Relaxed structures from a DFT study of the reaction SbH3(g) → SbH2* + H* (dissociative adsorption) at two bonded surface atoms (bare Ge and bare Ge) on otherwise H-covered Ge(110)

They can include metastable forms and reference structures, such as a clean host or a free molecule. Learned potentials proposed many of the starting structures, and made any amorphous part.

A slab (Ge60H25Sb), relaxed in r2SCAN+rVV10 with the first 24 atoms held:
86
Lattice="12.0007 0 0 0 11.3144 0 0 0 25" pbc="T T F"
H 0 0.889 6
H 4 0.889 6
H 8.001 0.889 6
H 2 3.354 6
H 6 3.354 6
H 10.001 3.354 6
H 0 6.546 6
H 4 6.546 6
H 8.001 6.546 6
H 2 9.011 6
H 6 9.011 6
H 10.001 9.011 6
Ge 0 0 7.257
Ge 4 0 7.257
Ge 8.001 0 7.257
Ge 2 4.243 7.257
Ge 6 4.243 7.257
Ge 10.001 4.243 7.257
Ge 0 5.657 7.257
Ge 4 5.657 7.257
Ge 8.001 5.657 7.257
Ge 2 9.9 7.257
Ge 6 9.9 7.257
Ge 10.001 9.9 7.257
Ge 4.006 1.414 9.236
Ge 7.994 1.412 9.24
Ge 11.998 1.414 9.236
Ge 2 2.818 9.228
Ge 6 2.833 9.239
Ge 9.997 2.826 9.237
Ge 0.001 7.078 9.232
Ge 4.002 7.072 9.243
Ge 8.001 7.073 9.237
Ge 2.004 8.485 9.237
Ge 6.001 8.484 9.236
Ge 10 8.488 9.238
Ge 0.008 0 11.23
Ge 7.99 0.001 11.239
Ge 5.997 4.244 11.23
Ge 9.998 4.248 11.222
Ge 2.009 4.262 11.2
Ge 7.996 5.661 11.23
Ge 11.999 5.664 11.224
Ge 2.008 9.897 11.23
Ge 5.996 9.879 11.239
Ge 9.998 9.909 11.228
Ge 4.008 11.31 11.225
Ge 4.007 5.675 11.255
Ge 4.032 1.418 13.211
Ge 7.987 1.429 13.226
Ge 11.999 1.43 13.218
Ge 2.023 2.817 13.194
Ge 9.998 2.833 13.213
Ge 6.003 2.87 13.247
Ge -0.001 7.102 13.201
Ge 7.995 7.061 13.233
Ge 5.973 8.447 13.231
Ge 2.023 8.48 13.222
Ge 9.981 8.49 13.215
Ge 3.973 6.992 13.325
Ge 2.19 4.543 14.923
Ge 5.908 4.33 15.204
Ge 10.009 4.261 15.18
Ge 0.019 5.639 15.163
Ge 7.986 5.621 15.2
Ge 2.004 9.92 15.192
Ge 6.006 9.899 15.187
Ge 9.992 9.92 15.185
Ge 4.014 11.293 15.179
Ge 7.993 11.304 15.19
Ge 11.998 11.297 15.176
Ge 4.067 5.961 15.639
H 2.104 3.13 16.263
H 4.037 0.876 16.436
H 11.976 0.879 16.439
H 6.022 3.375 16.42
H 10.042 3.362 16.434
H 0.066 6.532 16.419
H 8.033 6.54 16.438
H 10.009 9.031 16.445
H 7.989 0.87 16.454
H 1.997 9.039 16.456
H 6.003 9.031 16.46
H 0.321 3.539 17.925
Sb 1.833 2.738 17.971
H 2.621 4.195 18.416

A slab (Ge60H25Sb), relaxed in r2SCAN+rVV10 with the first 24 atoms held:
86
Lattice="12.0007 0 0 0 11.3144 0 0 0 25" pbc="T T F"
H 0 0.889 6
H 4 0.889 6
H 8.001 0.889 6
H 2 3.354 6
H 6 3.354 6
H 10.001 3.354 6
H 0 6.546 6
H 4 6.546 6
H 8.001 6.546 6
H 2 9.011 6
H 6 9.011 6
H 10.001 9.011 6
Ge 0 0 7.257
Ge 4 0 7.257
Ge 8.001 0 7.257
Ge 2 4.243 7.257
Ge 6 4.243 7.257
Ge 10.001 4.243 7.257
Ge 0 5.657 7.257
Ge 4 5.657 7.257
Ge 8.001 5.657 7.257
Ge 2 9.9 7.257
Ge 6 9.9 7.257
Ge 10.001 9.9 7.257
Ge 4.005 1.414 9.236
Ge 7.993 1.412 9.24
Ge 11.998 1.413 9.238
Ge 1.999 2.818 9.23
Ge 5.999 2.832 9.237
Ge 9.997 2.824 9.236
Ge 0 7.076 9.231
Ge 4.001 7.069 9.245
Ge 8 7.072 9.238
Ge 2.003 8.484 9.236
Ge 6 8.482 9.236
Ge 9.999 8.487 9.237
Ge 7.987 0 11.238
Ge 5.996 4.24 11.231
Ge 9.997 4.243 11.223
Ge 2.008 4.257 11.208
Ge 7.996 5.658 11.23
Ge 11.997 5.659 11.221
Ge 2.009 9.895 11.229
Ge 5.994 9.875 11.241
Ge 9.995 9.91 11.226
Ge 0.008 11.312 11.231
Ge 4.007 11.309 11.224
Ge 4.006 5.669 11.256
Ge 4.031 1.411 13.213
Ge 7.986 1.424 13.227
Ge 11.996 1.421 13.225
Ge 2.02 2.807 13.204
Ge 9.997 2.826 13.213
Ge 6.001 2.864 13.247
Ge 7.993 7.057 13.233
Ge 11.994 7.109 13.187
Ge 5.969 8.441 13.233
Ge 2.025 8.473 13.216
Ge 9.976 8.492 13.212
Ge 3.97 6.98 13.329
Ge 2.192 4.543 14.92
Ge 0.019 5.65 15.141
Ge 5.915 4.318 15.208
Ge 10.016 4.26 15.176
Ge 7.99 5.614 15.198
Ge 2.005 9.906 15.186
Ge 6.001 9.893 15.189
Ge 9.991 9.916 15.187
Ge 0.002 11.285 15.182
Ge 4.008 11.288 15.181
Ge 7.99 11.297 15.189
Ge 4.07 5.946 15.648
H 4.017 0.877 16.431
H 11.996 0.862 16.449
H 1.866 3.26 16.361
H 6.034 3.364 16.421
H 10.066 3.367 16.434
H 0.063 6.536 16.404
H 8.037 6.533 16.436
H 2 9.022 16.448
H 10.003 9.02 16.442
H 7.984 0.865 16.453
H 5.999 9.022 16.459
Sb 1.368 3.057 18.053
H 2.611 1.903 18.279
H 2.434 4.327 18.488

A slab (Ge60H25Sb), relaxed in r2SCAN+rVV10 with the first 24 atoms held:
86
Lattice="12.0007 0 0 0 11.3144 0 0 0 25" pbc="T T F"
H 0 0.889 6
H 4 0.889 6
H 8.001 0.889 6
H 2 3.354 6
H 6 3.354 6
H 10.001 3.354 6
H 0 6.546 6
H 4 6.546 6
H 8.001 6.546 6
H 2 9.011 6
H 6 9.011 6
H 10.001 9.011 6
Ge 0 0 7.257
Ge 4 0 7.257
Ge 8.001 0 7.257
Ge 2 4.243 7.257
Ge 6 4.243 7.257
Ge 10.001 4.243 7.257
Ge 0 5.657 7.257
Ge 4 5.657 7.257
Ge 8.001 5.657 7.257
Ge 2 9.9 7.257
Ge 6 9.9 7.257
Ge 10.001 9.9 7.257
Ge 4.006 1.415 9.235
Ge 7.993 1.412 9.24
Ge 11.998 1.414 9.236
Ge 2 2.819 9.23
Ge 6 2.834 9.238
Ge 9.997 2.825 9.236
Ge 0.001 7.078 9.231
Ge 4.002 7.071 9.244
Ge 8.001 7.073 9.237
Ge 2.004 8.485 9.236
Ge 6.001 8.483 9.236
Ge 10 8.488 9.237
Ge 0.009 -0.001 11.228
Ge 7.988 0.001 11.239
Ge 5.998 4.245 11.231
Ge 9.998 4.248 11.221
Ge 2.009 4.261 11.205
Ge 7.997 5.662 11.229
Ge 11.999 5.665 11.222
Ge 2.01 9.898 11.229
Ge 5.994 9.875 11.242
Ge 9.996 9.911 11.226
Ge 4.01 11.311 11.223
Ge 4.007 5.674 11.257
Ge 4.035 1.415 13.21
Ge 7.988 1.429 13.226
Ge 11.996 1.426 13.218
Ge 2.022 2.809 13.197
Ge 9.998 2.832 13.211
Ge 6.004 2.87 13.247
Ge 7.996 7.059 13.234
Ge 11.997 7.114 13.191
Ge 5.973 8.443 13.237
Ge 2.025 8.484 13.222
Ge 9.978 8.496 13.213
Ge 3.968 6.987 13.33
Ge 2.192 4.544 14.915
Ge 0.022 5.651 15.143
Ge 5.915 4.324 15.209
Ge 10.017 4.263 15.176
Ge 7.991 5.618 15.2
Ge 2.008 9.924 15.192
Ge 6.005 9.899 15.189
Ge 9.993 9.922 15.187
Ge 0 11.297 15.178
Ge 4.017 11.298 15.18
Ge 7.993 11.304 15.19
Ge 4.071 5.951 15.65
H 1.909 3.222 16.332
H 4.04 0.89 16.427
H 11.978 0.884 16.438
H 6.036 3.368 16.421
H 10.067 3.368 16.431
H 0.071 6.537 16.406
H 8.04 6.538 16.438
H 10.009 9.029 16.443
H 7.988 0.872 16.454
H 1.999 9.042 16.454
H 6.003 9.032 16.463
Sb 1.41 3.005 18.023
H 2.34 1.571 18.113
H 2.762 3.943 18.505
